Relaxed structures: ZnS0.5Te0.5/AlP on GaAs0.71P0.29(110)

Each layer is strained to the substrate's lattice, and an alloy is one quasirandom cell.

Bulk ZnS0.5Te0.5, strained in its (110) plane (8 S, 8 Te and 16 Zn atoms), relaxed in r2SCAN+rVV10:
32
Lattice="7.9026 0 0 0 11.176 0 0 0 8.2603" pbc="T T T"
Zn 3.779 0.041 0.848
Zn 0.019 5.426 0.896
Zn 0.134 0.215 1.013
S 1.93 4.076 0.988
S 5.993 4.077 0.964
Zn 3.961 5.253 1.015
Te 5.962 9.841 0.988
S 1.903 9.868 0.954
Zn 6.098 2.809 2.906
Zn 1.968 8.589 2.888
S 0.068 1.468 3.028
Te 3.889 6.866 3.043
Te 3.918 1.437 3.056
Zn 1.841 2.964 3.085
Te 0.048 6.875 3.072
Zn 5.916 8.423 3.129
Zn 0.021 0.376 5.142
S 1.898 4.051 5.215
Te 5.963 4.08 5.188
Zn 3.749 5.42 5.171
Te 1.927 9.823 5.196
Te 5.974 9.863 5.247
Zn 0.16 5.59 5.35
Zn 3.928 0.223 5.376
Zn 1.949 2.822 7.249
Zn 6.126 8.219 7.244
S 0.051 1.462 7.266
S 3.897 1.504 7.302
S 0.08 6.855 7.302
Te 3.915 6.882 7.276
Zn 5.948 2.665 7.37
Zn 1.817 8.405 7.397

Bulk AlP, strained in its (110) plane (AlP), relaxed in r2SCAN+rVV10:
{"group": "Imm2", "cell": {"a": 3.814, "b": 3.951, "c": 5.588}, "sites": [["Al", "2b", 0, 0.5, 0.2523], ["P", "2a", 0, 0, 0.4977]]}

A superlattice of the two layers (32 Al, 32 P, 16 S, 16 Te and 32 Zn atoms), relaxed in r2SCAN:
128
Lattice="7.9026 0 0 0 11.176 0 0 0 31.7769" pbc="T T T"
Zn 3.787 0.054 0.828
Zn 0.007 5.49 0.801
Zn 3.949 5.458 0.781
S 5.951 4.106 0.91
S 1.941 9.766 0.921
Zn 0.143 0.183 0.994
S 1.955 4.104 0.956
Te 5.947 9.789 1.04
Zn 6.078 2.783 2.862
Zn 1.97 8.501 2.88
S 0.062 1.441 3.026
Te 3.888 6.788 3.01
Te 3.907 1.402 3.068
Zn 1.844 2.941 3.08
Te 0.056 6.789 3.087
Zn 5.919 8.318 3.15
Zn 0.022 0.334 5.134
Zn 3.754 5.355 5.146
S 1.898 4 5.224
Te 5.966 4.021 5.172
Te 1.927 9.779 5.167
Te 5.979 9.812 5.237
Zn 3.933 0.173 5.377
Zn 0.157 5.533 5.37
Zn 6.12 8.172 7.243
S 0.048 1.404 7.269
S 3.899 1.44 7.313
Zn 1.951 2.757 7.252
S 0.077 6.812 7.312
Te 3.911 6.832 7.252
Zn 5.946 2.608 7.36
Zn 1.819 8.363 7.371
Zn 3.783 11.164 9.134
S 1.931 4.025 9.247
S 5.989 4.032 9.21
Zn 0.018 5.376 9.166
S 1.906 9.812 9.204
Zn 0.134 0.156 9.279
Zn 3.957 5.207 9.263
Te 5.963 9.778 9.268
Zn 1.97 8.528 11.135
Zn 6.094 2.771 11.154
S 0.067 1.435 11.28
Te 3.917 1.399 11.336
Te 3.887 6.798 11.31
Zn 1.843 2.93 11.36
Te 0.056 6.807 11.357
Zn 5.919 8.345 11.408
Zn 0.01 0.325 13.377
Zn 3.763 5.336 13.441
Te 1.921 9.782 13.422
S 1.892 3.991 13.503
Te 5.97 3.996 13.46
Te 5.982 9.81 13.515
Zn 3.936 0.158 13.645
Zn 0.141 5.533 13.653
S 0.022 1.377 15.55
Te 3.941 6.929 15.476
S 3.924 1.4 15.619
Zn 1.954 2.81 15.591
S 0.032 6.884 15.593
Zn 5.94 2.704 15.731
Zn 1.823 8.436 15.678
Zn 6.106 8.397 15.695
Al 0.007 0.034 17.475
Al 3.944 -0.001 17.476
P 1.955 4.2 17.474
P 5.951 4.204 17.516
Al 0.007 5.563 17.509
P 1.955 9.868 17.492
P 5.947 9.868 17.487
Al 3.949 5.469 17.626
P 3.953 1.452 19.363
P 7.902 1.452 19.379
Al 1.967 2.812 19.385
Al 5.937 2.818 19.416
P 3.953 7.052 19.394
P 7.902 7.053 19.357
Al 1.972 8.428 19.378
Al 5.931 8.435 19.377
Al 0.001 0.021 21.285
Al 3.951 0.03 21.278
P 1.978 4.252 21.284
P 5.926 4.255 21.309
Al 0.001 5.623 21.274
Al 3.951 5.631 21.302
P 1.978 9.831 21.299
P 5.925 9.833 21.297
P 0.002 1.455 23.19
P 3.951 1.458 23.183
Al 1.975 2.83 23.193
Al 5.928 2.827 23.207
P 0.002 7.041 23.184
P 3.951 7.044 23.206
Al 1.976 8.414 23.207
Al 5.928 8.411 23.197
Al 0.001 0.038 25.104
Al 3.952 0.035 25.089
P 1.975 4.243 25.109
P 5.929 4.245 25.117
Al 0.002 5.619 25.092
Al 3.951 5.615 25.103
P 1.975 9.841 25.113
P 5.929 9.844 25.091
P 3.955 1.448 26.999
P 7.901 1.445 27.024
Al 1.976 2.813 27.016
Al 5.929 2.823 27.025
P 7.902 7.049 26.989
P 3.954 7.051 26.993
Al 1.976 8.417 27.02
Al 5.929 8.425 26.992
Al 0.006 0.032 28.947
Al 3.949 0.04 28.917
P 1.978 4.255 28.911
P 5.927 4.255 28.931
Al 0.011 5.616 28.885
Al 3.943 5.623 28.888
P 1.979 9.835 28.945
P 5.927 9.835 28.909
Al 5.935 8.267 30.691
P 0.022 1.477 30.836
P 3.933 1.488 30.79
Al 1.97 2.815 30.796
Al 5.935 2.779 30.798
P 0.024 6.994 30.798
P 3.93 6.999 30.802
Al 1.968 8.37 30.813
